Relaxed structures: amorphous SiO2/HfO2 with an oxide layer of 75% Lu and 25% Ce

Each slab has the added oxide between SiO2 below and HfO2 above. Learned potentials melted, quenched and relaxed it. DFT then relaxed only its middle, for up to 12 steps.

A slab (Ce2Hf24Lu6O109Si24), relaxed in r2SCAN:
165
Lattice="10.5 0 0 0 10.5 0 0 0 29" pbc="T T F"
O 3.78 10.468 5.274
O 1.109 0.936 5.352
O 6.567 9.819 5.532
O 9.047 0.356 5.563
O 8.426 7.992 5.691
Si 2.573 0.771 6.033
Si 8.095 9.594 6.065
Si 10.237 1.318 6.187
O 10.096 2.97 6.198
O 6.473 6.124 6.189
Si 5.128 10.182 6.198
O 3.135 2.263 6.372
O 8.878 5.301 6.436
Si 7.968 6.648 6.546
O 5.051 3.951 6.717
O 5.435 1.147 6.88
O 4.681 8.892 7.083
Si 4.541 2.48 7.168
Si 9.962 4.317 7.16
Si 5.628 5.337 7.34
O 0.673 5.413 7.439
O 2.347 10.496 7.469
O 10.433 0.871 7.742
O 8.275 9.634 7.677
O 4.578 6.407 7.948
O 2.32 7.533 7.858
O 7.896 7.128 8.116
Si 3.906 7.888 8.097
Si 0.96 6.769 8.333
O 10.276 7.886 8.321
O 6.603 4.826 8.539
Si 1.273 0.52 8.573
O 9.624 3.639 8.607
Si 8.754 8.41 8.629
O 4.354 2.448 8.774
O 1.885 1.842 9.298
O 4.053 8.43 9.612
O 0.891 10.081 9.812
Si 3.175 2.645 9.851
O 1.065 6.222 9.862
O 2.679 4.174 10.03
Si 9.31 3.804 10.145
Si 6.836 5.161 10.103
O 8.615 8.555 10.212
O 8.449 5.152 10.307
O 8.543 2.519 10.831
Si 1.475 4.96 10.773
O 6.267 3.862 10.887
O 6.201 6.429 10.855
O 0.196 3.892 10.996
Si 4.089 9.007 11.121
O 5.014 10.333 11.145
O 3.747 2.135 11.268
Si 1.125 10.04 11.434
O 2.632 9.486 11.636
Si 7.246 2.983 11.818
Si 9.087 8.344 11.775
Si 4.82 1.176 12.022
O 0.082 8.962 11.983
O 4.654 7.953 12.203
O 0.957 0.897 12.323
O 6.314 1.761 12.269
O 1.766 5.378 12.263
Si 5.551 6.594 12.364
O 9.167 6.918 12.465
O 8.047 9.346 12.531
O 4.564 5.395 12.795
O 8.086 3.833 12.892
Lu 10.018 2.539 12.996
O 4.223 0.955 13.503
O 6.648 6.769 13.55
O 8.666 1.2 13.684
Si 8.173 10.213 13.885
Ce 2.838 5.623 14.044
Lu 8.562 5.658 14.041
O 2.257 7.962 14.169
Lu 2.141 0.971 14.348
O 0.987 2.767 14.471
O 6.692 10.085 14.601
O 0.334 5.891 14.829
O 9.201 9.47 14.915
O 4.432 7.023 15.288
Lu 6.388 8.019 15.345
Hf 5.365 1.103 15.357
O 6.046 2.865 15.428
O 9.095 3.815 15.398
Si 3.296 8.181 15.4
Ce 0.202 8.089 15.464
O 4.143 9.548 15.603
O 8.287 6.966 15.762
O 3.442 1.54 15.929
O 2.512 4.548 15.852
O 1.515 10.085 15.856
Hf 0.44 4.125 16.033
O 2.27 7.674 16.621
Lu 7.619 3.023 16.846
O 6.524 0.847 17.126
Hf 2.999 10.328 17.387
O 10.117 5.476 17.507
O 6.963 8.5 17.478
O 9.134 1.468 17.635
O 1.11 2.715 17.551
Lu 3.319 3.374 17.555
O 7.356 5.042 17.615
O 9.669 8.607 17.645
O 4.633 5.179 17.735
Hf 8.31 6.739 17.877
Hf 8.11 10.22 17.948
O 4.112 8.62 17.98
O 3.924 1.407 18.2
Hf 3.244 6.632 18.203
O 2.218 4.875 18.646
O 1.447 10.358 18.698
O 6.826 3.01 18.935
Hf 0.098 1.667 18.966
Hf 5.943 4.894 19.22
Hf 0.433 5.272 19.326
O 1.599 7.193 19.26
Hf 5.649 8.571 19.326
Hf 0.342 8.72 19.327
Hf 5.543 1.485 19.353
O 6.881 6.808 19.373
O 6.926 10.28 19.488
O 9.973 3.433 19.721
O 9.584 6.889 19.705
O 9.552 10.367 19.69
O 4.468 3.356 19.772
O 4.391 6.847 19.817
O 4.452 10.227 19.899
O 0.337 1.603 21.419
O 5.59 1.603 21.425
O 0.34 5.099 21.417
O 5.589 5.104 21.425
O 0.339 8.6 21.419
O 5.592 8.6 21.423
O 3.064 1.605 21.621
O 8.31 1.604 21.613
O 3.062 5.106 21.619
O 8.312 5.106 21.612
O 3.062 8.607 21.621
O 8.314 8.604 21.613
Hf 4.178 3.357 21.91
Hf 9.426 3.354 21.899
Hf 4.176 6.857 21.911
Hf 9.428 6.855 21.9
Hf 4.178 10.355 21.912
Hf 9.427 10.355 21.901
Hf 1.591 1.604 23.005
Hf 6.844 1.602 23.007
Hf 1.59 5.102 23.006
Hf 6.845 5.105 23.006
Hf 1.589 8.603 23.007
Hf 6.846 8.601 23.007
O 0.297 3.355 23.373
O 2.738 3.355 23.433
O 5.55 3.357 23.382
O 7.991 3.355 23.425
O 0.296 6.854 23.374
O 2.736 6.855 23.434
O 5.55 6.859 23.381
O 7.993 6.853 23.43
O 0.298 10.354 23.374
O 2.737 10.355 23.436
O 5.552 10.353 23.382
O 7.993 10.353 23.428

A slab (Ce2Hf24Lu6O109Si24), relaxed in r2SCAN:
165
Lattice="10.5 0 0 0 10.5 0 0 0 29" pbc="T T F"
O 2.121 7.28 5.135
O 0.8 4.905 5.151
O 3.674 9.359 5.44
O 4.831 1.484 5.544
O 0.813 2.128 5.496
O 10.127 7.461 5.506
O 3.021 3.514 5.612
Si 0.868 6.426 5.719
O 6.137 9.443 5.775
Si 1.425 3.586 5.899
O 0.05 10.174 5.909
Si 4.831 10.38 6.019
Si 3.241 7.932 6.107
Si 4.372 2.923 6.3
O 5.405 4.219 6.285
O 4.287 6.705 6.291
O 6.742 6.724 6.528
Si 9.913 8.779 6.459
Si 0.687 0.964 6.646
O 8.355 8.876 6.689
Si 6.857 8.357 6.771
Si 5.452 5.758 6.898
O 1.055 6.288 7.337
O 2.126 0.716 7.389
O 1.073 3.748 7.475
O 2.691 8.242 7.624
O 4.603 10.493 7.611
O 4.023 2.496 7.843
O 10.264 1.556 7.87
O 0.096 8.623 7.922
Si 3.498 0.993 8.241
Si 1.317 7.613 8.227
O 6.269 8.581 8.257
O 5.309 5.519 8.505
Si 0.381 2.865 8.629
O 9.58 3.593 9.175
O 1.343 2.432 9.827
O 1.434 7.468 9.819
Si 6.048 8.379 9.839
O 3.294 0.791 9.862
O 7.331 4.556 9.882
O 9.621 6.088 9.915
Si 5.993 5.462 9.978
O 4.437 8.491 10.088
Si 8.903 4.635 10.164
O 6.58 6.945 10.302
Si 0.52 6.377 10.689
Si 2.288 1.709 10.905
O 1.409 5.102 10.949
O 6.755 9.4 10.908
O 4.952 5.014 11.072
Ce 3.09 9.165 11.459
O 9.235 4.223 11.688
O 1.596 0.522 11.802
O 3.027 2.707 11.873
Lu 3.168 4.798 12.039
O 0.137 7.263 12.013
O 2.7 7.087 12.42
Si 6.395 9.644 12.48
O 4.777 9.705 12.652
O 7.182 0.505 12.876
Si 8.595 4.458 13.148
O 7.925 5.973 13.129
Si 1.267 7.479 13.137
O 7.518 3.211 13.315
O 6.839 8.407 13.52
O 1.655 9.022 13.501
Si 7.736 1.678 13.842
Lu 0.743 0.462 14.003
Si 8.056 7.354 13.952
O 9.402 8.252 14.121
O 9.302 1.489 14.247
O 9.678 4.397 14.309
O 2.891 4.619 14.254
O 1.016 6.641 14.484
O 2.767 0.746 14.713
O 6.865 1.559 15.213
Si 2.245 5.796 15.182
O 3.315 6.96 15.576
O 7.816 7.029 15.561
Lu 2.806 9.065 15.572
Ce 2.955 2.634 15.66
O 0.913 1.907 15.941
Lu 9.718 3.166 15.94
O 0.651 9.581 15.863
O 4.982 3.182 16.136
Hf 9.551 8.331 16.189
O 1.4 4.943 16.297
Lu 6.217 8.37 16.259
O 4.647 9.789 16.275
Si 6.455 2.585 16.393
O 7.985 9.552 16.427
O 7.655 3.691 16.541
O 9.852 6.829 17.64
Lu 0.91 0.411 17.697
O 2.951 1.433 17.727
O 6.378 1.571 17.733
O 9.433 1.528 17.779
O 6.021 6.758 17.806
O 2.648 9.337 17.93
O 9.769 4.2 18.014
O 2.837 4.055 18.129
O 9.772 9.411 18.134
Hf 7.91 5.24 18.194
O 2.742 6.593 18.177
Hf 4.37 10.491 18.21
Hf 8.031 0.083 18.324
Hf 1.063 5.364 18.316
O 6.223 9.421 18.258
O 6.13 4.278 18.373
Hf 4.419 5.44 18.542
O 0.963 1.625 19.517
Hf 9.719 2.708 19.535
O 7.981 6.797 19.537
Hf 2.754 2.648 19.554
Hf 6.218 2.693 19.638
Hf 6.235 7.928 19.632
Hf 9.786 8.002 19.595
Hf 2.612 8.055 19.605
O 4.554 1.524 19.679
O 7.933 1.548 19.832
O 0.875 6.77 19.795
O 8.053 4.114 19.945
O 0.978 4.087 19.991
O 4.537 6.797 19.972
O 4.354 9.327 19.971
O 8.008 9.317 20.041
O 4.41 4.061 20.11
O 0.98 9.267 20.092
O 2.718 2.921 21.696
O 6.215 2.922 21.698
O 9.717 2.917 21.7
O 2.717 8.169 21.712
O 6.216 8.17 21.712
O 9.716 8.166 21.711
O 2.718 0.195 21.899
O 6.22 0.195 21.902
O 9.718 0.189 21.904
O 2.717 5.447 21.897
O 6.223 5.447 21.902
O 9.72 5.445 21.898
Hf 0.968 4.332 22.182
Hf 4.469 4.335 22.182
Hf 7.97 4.332 22.185
Hf 0.969 9.58 22.195
Hf 4.468 9.582 22.195
Hf 7.967 9.58 22.197
Hf 2.719 1.671 23.281
Hf 6.219 1.67 23.283
Hf 9.719 1.666 23.284
Hf 2.719 6.913 23.291
Hf 6.22 6.916 23.293
Hf 9.72 6.913 23.291
O 0.969 0.522 23.714
O 4.469 0.524 23.712
O 7.969 0.521 23.717
O 0.971 2.961 23.653
O 4.465 2.963 23.653
O 7.964 2.959 23.655
O 0.968 5.767 23.713
O 4.468 5.768 23.711
O 7.974 5.766 23.716
O 0.969 8.208 23.667
O 4.467 8.208 23.667
O 7.964 8.207 23.669

A slab (Ce2Hf24Lu6O109Si24), relaxed in r2SCAN:
165
Lattice="10.5 0 0 0 10.5 0 0 0 29" pbc="T T F"
O 8.537 1.519 5.265
O 7.627 9.33 5.301
O 7.318 6.586 5.367
O 8.149 4.062 5.54
O 9.685 7.836 5.497
O 0.241 3.421 5.608
O 1.026 5.926 5.771
Si 9.214 2.897 5.924
O 5.529 4.662 5.912
Si 8.112 7.9 5.931
Si 7.677 0.293 5.996
Si 7.079 5.138 6.101
O 2.837 4.144 6.159
Si 0.442 7.311 6.35
O 6.146 0.677 6.429
Si 1.261 4.443 6.409
O 1.574 8.473 6.616
Si 4.309 4.074 6.838
O 4.557 2.524 7.15
O 8.451 0.153 7.414
O 9.367 2.627 7.522
O 7.882 7.853 7.552
Si 5.653 1.527 7.748
O 7.405 5.312 7.693
O 10.353 6.924 7.801
O 3.285 7.091 7.913
O 0.984 4.418 8.029
Si 2.449 8.462 7.999
Si 8.473 1.536 8.282
O 4.376 4.827 8.272
O 3.362 9.729 8.347
O 7.002 2.208 8.352
Si 7.291 6.694 8.541
O 5.745 7.101 8.69
Si 4.351 6.326 8.848
Si 0.42 5.707 8.882
O 5.059 0.869 9.058
O 1.312 8.694 9.196
Si 3.809 0.096 9.629
O 8.946 1.305 9.786
O 9.806 4.986 9.831
O 1.492 6.255 9.932
O 7.862 6.586 10.024
O 2.66 1.134 10.085
O 0.441 2.717 10.45
O 4.24 6.168 10.485
Si 0.479 8.867 10.545
O 7.014 10.403 10.613
O 9.386 8.509 10.663
Si 1.302 1.45 10.915
O 4.407 9.688 10.866
O 0.518 10.488 10.896
Si 7.985 1.114 11.065
Si 10.188 4.045 11.098
Si 8.123 7.616 11.219
O 6.901 2.3 11.343
Si 5.913 9.67 11.525
O 6.652 8.226 11.628
O 8.806 3.864 11.927
Si 4.735 5.364 11.89
O 1.175 8.293 11.92
Lu 2.113 6.219 11.956
O 3.491 4.365 12.084
O 6.222 4.726 12.051
O 0.736 4.625 12.174
O 8.846 0.876 12.412
Si 7.286 3.507 12.354
O 1.573 1.617 12.492
O 8.529 6.918 12.636
O 4.438 6.551 12.96
O 5.818 10.395 12.99
Ce 0.561 10.076 13.333
Lu 2.178 3.436 13.625
O 9.075 9.187 13.792
O 7.248 2.919 13.884
Si 8.494 7.704 14.064
Lu 7.646 0.569 14.19
O 4.084 2.598 14.329
O 1.967 5.544 14.318
O 2.283 10.48 14.303
Hf 4.341 0.587 14.421
O 7.073 8.022 14.827
Lu 5.01 7.065 14.935
O 1.016 8.394 14.998
O 4.24 9.058 14.991
O 9.288 6.733 15.11
O 1.112 2.611 15.303
O 5.982 1.043 15.408
O 6.411 5.298 15.391
Lu 5.774 3.19 15.561
Hf 0.901 6.498 15.658
Hf 2.521 9.296 16.094
O 8.373 10.307 16.126
O 10.172 4.603 16.174
O 3.427 0.697 16.322
Hf 8.178 5.262 16.327
O 2.948 7.197 16.501
Si 0.623 3.333 16.624
Hf 7.211 8.771 16.871
O 5.574 7.628 16.999
O 7.6 3.512 17.136
O 0.895 9.869 17.493
O 0.488 6.668 17.594
O 10.311 2.335 17.679
O 5.194 2.673 17.725
O 7.844 6.611 17.719
O 1.736 3.805 17.756
O 5.961 10.128 17.787
Lu 9.476 0.379 17.857
Hf 4.276 0.92 18.077
O 3.466 9.363 18.147
Hf 4.052 7.353 18.257
O 8.223 9.096 18.594
Hf 6.84 2.869 18.903
O 5.02 5.675 18.944
O 7.924 1.235 19.171
O 2.63 1.347 19.197
Hf 1.075 2.683 19.361
Hf 6.748 6.33 19.441
Hf 0.777 6.371 19.451
O 2.495 7.342 19.516
Ce 1.64 9.656 19.459
Hf 6.785 10.064 19.613
O 7.401 4.526 19.769
O 0.106 0.927 19.918
O 5.366 1.039 19.947
O 5.62 8.133 19.873
O 0.209 4.473 20.011
O 10.474 8.07 20.049
O 1.27 2.783 21.649
O 6.517 2.788 21.628
O 6.515 6.292 21.63
O 1.269 9.79 21.65
O 6.515 9.798 21.626
O 1.268 6.287 21.651
O 3.988 2.79 21.832
O 9.242 2.784 21.836
O 3.986 6.291 21.828
O 9.243 6.288 21.839
O 3.986 9.791 21.83
O 9.242 9.787 21.834
Hf 5.105 1.041 22.111
Hf 10.36 1.036 22.131
Hf 5.104 4.541 22.111
Hf 10.357 4.536 22.133
Hf 5.103 8.043 22.109
Hf 10.358 8.039 22.133
Hf 2.524 2.787 23.23
Hf 7.765 2.786 23.217
Hf 2.524 6.289 23.231
Hf 7.765 6.289 23.218
Hf 2.524 9.789 23.231
Hf 7.765 9.79 23.215
O 1.229 1.04 23.608
O 3.673 1.038 23.648
O 6.473 1.045 23.587
O 8.915 1.035 23.649
O 1.227 4.538 23.608
O 3.671 4.54 23.646
O 6.472 4.543 23.585
O 8.911 4.536 23.649
O 1.228 8.04 23.608
O 3.673 8.039 23.647
O 6.473 8.048 23.58
O 8.913 8.039 23.651

A slab (Ce2Hf24Lu6O109Si24), relaxed in r2SCAN:
165
Lattice="10.5 0 0 0 10.5 0 0 0 29" pbc="T T F"
O 0.289 7.352 5.403
O 8.168 8.371 5.401
O 5.524 9.154 5.532
O 7.539 0.433 5.561
O 8.546 5.795 5.61
O 2.95 8.216 5.607
O 7.878 3.098 5.936
Si 9.219 7.242 5.936
Si 7.068 9.426 6.003
O 3.415 0.221 6.263
O 9.895 1.526 6.33
O 10.325 4.081 6.308
Si 1.636 7.568 6.329
Si 4.06 9.236 6.262
Si 8.265 1.59 6.438
Si 8.732 4.411 6.429
O 1.94 2.366 6.456
Si 0.412 2.685 6.872
O 2.099 6.208 7.102
Si 2.875 1.327 7.307
O 1.203 8.597 7.519
O 9.375 7.399 7.553
O 7.112 9.356 7.635
O 4.313 8.902 7.813
O 7.849 1.303 8.017
O 4.19 2.051 7.953
O 8.316 4.594 7.973
O 6.432 6.704 8.289
Si 10.303 8.498 8.316
O 9.588 9.929 8.267
O 1.874 0.763 8.497
O 0.317 2.795 8.501
O 5.764 4.244 8.502
O 3.12 4.274 8.527
Si 2.657 5.803 8.576
Si 5.127 7.69 8.642
Si 8.041 10.284 8.602
Si 7.01 5.191 8.739
Si 4.426 3.384 8.855
O 3.954 6.67 9.032
Si 1.017 1.728 9.552
O 1.461 5.974 9.684
O 0.078 8.164 9.866
O 5.58 8.402 10.02
O 7.596 10.287 10.127
O 7.546 5.031 10.26
O 10.336 0.88 10.354
O 4.573 3.215 10.431
Si 0.575 6.868 10.699
O 1.891 2.265 10.758
O 9.645 6.282 11.296
Si 5.9 7.973 11.504
Si 8.127 5.681 11.595
Si 7.742 10.307 11.724
Si 0.058 0.303 11.855
O 6.956 6.8 11.885
Si 4.541 3.339 12.036
O 1.56 10.147 12.02
O 1.329 7.171 12.095
O 9.254 9.857 12.124
O 6.749 9.147 12.255
O 7.164 1.097 12.495
O 3.007 4.051 12.508
O 4.648 7.822 12.498
O 4.385 1.831 12.581
O 5.683 4.259 12.636
Lu 2.331 1.76 12.787
O 8.469 4.986 13.004
O 0.056 1.373 13.104
Ce 2.708 8.714 13.313
Lu 10.293 6.588 13.722
Si 2.505 4.467 14.019
Si 6.59 0.982 14.059
Lu 6.317 7.911 14.219
Lu 6.899 4.282 14.312
O 0.866 4.648 14.251
O 8.471 7.539 14.421
O 1.017 8.332 14.395
O 5.539 10.276 14.433
O 2.524 0.338 14.623
O 3.126 5.825 14.571
O 6.277 2.371 14.721
O 7.976 0.384 14.785
O 2.938 3.1 14.802
O 5.94 5.991 15.143
Ce 9.837 0.99 15.279
O 4.109 8.201 15.326
O 8.754 3.306 15.897
O 0.787 2.319 16.017
Hf 2.831 1.61 16.148
O 10.446 6.504 16.061
Hf 4.228 6.167 16.231
O 6.741 8.649 16.179
Hf 0.122 4.424 16.323
Hf 8.541 7.82 16.414
Hf 4.972 9.742 16.36
Lu 1.357 8.375 16.511
O 9.859 9.5 16.724
O 4.775 1.212 16.934
O 2.803 9.979 17.09
O 4.131 4.396 17.233
O 8.156 6.085 17.242
O 2.647 6.918 17.285
Si 8.484 2.92 17.515
O 9.008 1.366 17.584
O 1.57 4.492 17.552
O 5.367 6.803 17.982
O 6.975 2.936 18.104
O 2.316 1.806 18.181
O 9.46 4.059 18.17
O 5.704 9.688 18.279
Lu 5.755 4.687 18.719
O 8.658 8.196 18.67
O 1.107 8.573 18.691
Hf 2.856 3.664 18.807
Hf 9.209 10.19 18.796
Hf 5.681 1.271 18.922
Hf 9.033 6.175 19.036
Hf 2.284 10.325 19.041
Hf 2.163 6.942 19.228
O 4.649 2.972 19.31
Hf 5.482 8.088 19.418
O 3.603 8.417 19.564
O 0.376 0.314 19.669
O 7.484 0.384 19.65
O 3.666 5.467 19.692
O 0.467 5.89 19.68
O 4.023 0.452 19.778
O 7.313 5.687 19.788
O 5.667 1.756 21.35
O 9.17 1.754 21.35
O 2.163 7.007 21.346
O 5.669 7.004 21.348
O 9.172 7.004 21.348
O 2.17 1.759 21.351
O 2.168 4.481 21.541
O 5.67 4.479 21.541
O 9.169 4.476 21.537
O 2.17 9.732 21.542
O 5.669 9.729 21.54
O 9.169 9.728 21.539
Hf 0.42 0.349 21.833
Hf 3.92 0.349 21.834
Hf 7.42 0.346 21.832
Hf 0.418 5.598 21.83
Hf 3.919 5.596 21.829
Hf 7.421 5.595 21.83
Hf 2.168 3.013 22.934
Hf 5.669 3.011 22.933
Hf 9.169 3.012 22.932
Hf 2.167 8.261 22.93
Hf 5.668 8.261 22.929
Hf 9.169 8.261 22.93
O 0.419 1.721 23.305
O 3.92 1.722 23.306
O 7.419 1.72 23.302
O 0.418 6.97 23.303
O 3.915 6.971 23.297
O 7.421 6.97 23.3
O 0.417 4.163 23.359
O 3.918 4.163 23.359
O 7.42 4.162 23.36
O 0.418 9.412 23.36
O 3.919 9.411 23.359
O 7.418 9.411 23.359

A slab (Ce2Hf24Lu6O109Si24), relaxed in r2SCAN:
165
Lattice="10.5 0 0 0 10.5 0 0 0 29" pbc="T T F"
O 8.62 4.161 5.073
O 0.747 5.16 5.231
O 5.714 4.137 5.266
O 2.702 7.331 5.359
O 5.277 7.773 5.545
O 3.892 2.138 5.693
Si 7.195 4.681 5.744
O 7.341 6.293 5.683
Si 10.064 4.243 5.893
Si 2.022 5.938 5.948
O 3.81 9.864 5.871
O 3.202 4.806 5.982
Si 4.367 3.67 6.116
Si 3.845 8.242 6.113
O 0.061 2.708 6.242
O 7.486 8.92 6.331
Si 6.628 7.547 6.399
O 9.301 0.423 6.512
Si 3.911 0.792 6.651
O 9.757 8.275 7.245
Si 8.727 9.537 7.163
O 7.202 4.192 7.282
O 9.688 4.899 7.344
O 1.394 6.51 7.331
Si 9.943 1.676 7.366
O 5.21 1.019 7.647
O 2.667 0.768 7.662
O 4.679 3.568 7.705
O 3.847 7.892 7.717
O 6.277 7.185 7.966
Si 0.535 7.675 8.051
Si 8.517 4.153 8.201
O 8.979 2.593 8.318
O 1.433 8.998 8.295
O 0.371 0.977 8.498
Si 5.148 2.332 8.634
O 8.257 10.079 8.613
Si 1.675 0.043 8.699
Si 4.896 7.31 8.824
O 8.065 5.021 9.444
O 4.569 5.82 9.412
O 6.532 2.397 9.484
O 0.377 6.906 9.549
O 4.125 2.898 9.839
O 2.265 4.797 9.808
O 4.862 8.476 9.896
Si 3.845 4.519 10.139
O 2.251 0.151 10.237
Si 8.331 10.21 10.226
Si 1.01 5.578 10.419
O 10.3 4.493 10.585
O 8.495 1.26 10.692
O 9.622 9.476 10.726
Si 7.28 2.285 10.912
Si 8.764 5.004 10.891
O 6.918 9.719 10.912
Si 5.496 9.041 11.249
O 8.013 3.667 11.533
O 8.68 6.391 11.605
O 4.21 4.628 11.694
Lu 10.221 7.832 11.715
O 4.399 10.14 11.819
Si 2.676 10.235 11.789
O 1.231 6.184 11.89
O 1.929 8.829 12.119
O 6.516 1.855 12.239
O 5.584 7.81 12.25
O 2.571 0.841 12.995
Si 4.256 4.674 13.326
Lu 5.022 1.318 13.616
Lu 8.441 2.862 13.605
O 5.493 5.647 13.732
O 2.852 5.319 13.803
Si 5.572 7.269 13.788
Lu 2.027 7.419 13.832
O 10.167 7.548 13.821
O 10.365 2.055 13.931
Lu 1.069 4.082 13.947
O 9.375 4.794 13.901
O 4.393 3.227 13.977
O 4.15 7.82 14.455
O 6.859 7.807 14.519
Si 9.732 6.237 14.669
Hf 1.294 0.842 14.933
O 6.972 2.301 14.914
O 1.997 9.342 14.859
O 5.422 10.407 15.226
O 1.964 2.808 15.304
O 0.697 5.752 15.295
Hf 3.819 9.337 15.886
O 8.804 6.483 15.958
Lu 6.97 8.985 16.204
O 2.925 0.745 16.346
O 0.341 0.467 16.636
Hf 6.884 2.018 16.839
O 7.956 0.344 16.926
Hf 3.016 2.966 16.996
O 5.226 8.495 17.222
O 4.957 2.35 17.329
O 8.026 3.55 17.5
Ce 9.712 5.281 17.527
O 2.794 8.788 17.534
O 0.787 3.716 17.746
O 3.663 4.69 17.686
O 8.047 8.479 18.009
Hf 1.877 0.024 18.081
O 0.391 8.957 18.087
Hf 9.348 10.146 18.308
O 4.153 0.041 18.693
O 2.545 1.964 18.715
O 6.9 1.813 19.077
O 7.885 5.746 19.073
O 0.09 6.239 19.075
Hf 4.222 8.48 19.095
O 0.126 1.008 19.185
O 5.437 6.79 19.385
Hf 7.595 3.752 19.48
Hf 3.958 5.337 19.48
O 2.777 6.949 19.509
Ce 4.846 1.615 19.648
Hf 0.812 2.887 19.556
Hf 7.35 7.649 19.641
Hf 0.903 7.883 19.685
O 2.305 9.44 20.05
O 9.507 3.779 20.053
O 5.646 4.035 20.068
O 9.343 9.025 20.124
O 5.968 9.212 20.107
O 2.425 4.107 20.174
O 0.645 2.718 21.744
O 4.143 2.723 21.742
O 7.652 2.718 21.744
O 4.147 7.972 21.75
O 0.648 7.967 21.752
O 7.656 7.967 21.753
O 0.646 5.246 21.945
O 4.148 5.25 21.937
O 7.649 5.246 21.942
O 0.644 10.495 21.947
O 4.145 10.497 21.942
O 7.648 10.493 21.946
Hf 2.397 4.135 22.226
Hf 5.897 4.136 22.225
Hf 9.398 4.133 22.23
Hf 2.394 9.384 22.235
Hf 5.896 9.384 22.234
Hf 9.397 9.381 22.238
Hf 0.645 1.473 23.332
Hf 4.144 1.473 23.326
Hf 7.646 1.47 23.33
Hf 0.648 6.718 23.337
Hf 4.149 6.72 23.332
Hf 7.65 6.717 23.335
O 2.394 2.768 23.701
O 5.894 2.767 23.696
O 9.395 2.766 23.706
O 2.396 8.015 23.708
O 5.899 8.015 23.706
O 9.4 8.014 23.715
O 2.396 0.327 23.757
O 5.893 0.327 23.755
O 9.394 0.325 23.76
O 2.401 5.573 23.754
O 5.898 5.573 23.753
O 9.397 5.571 23.758
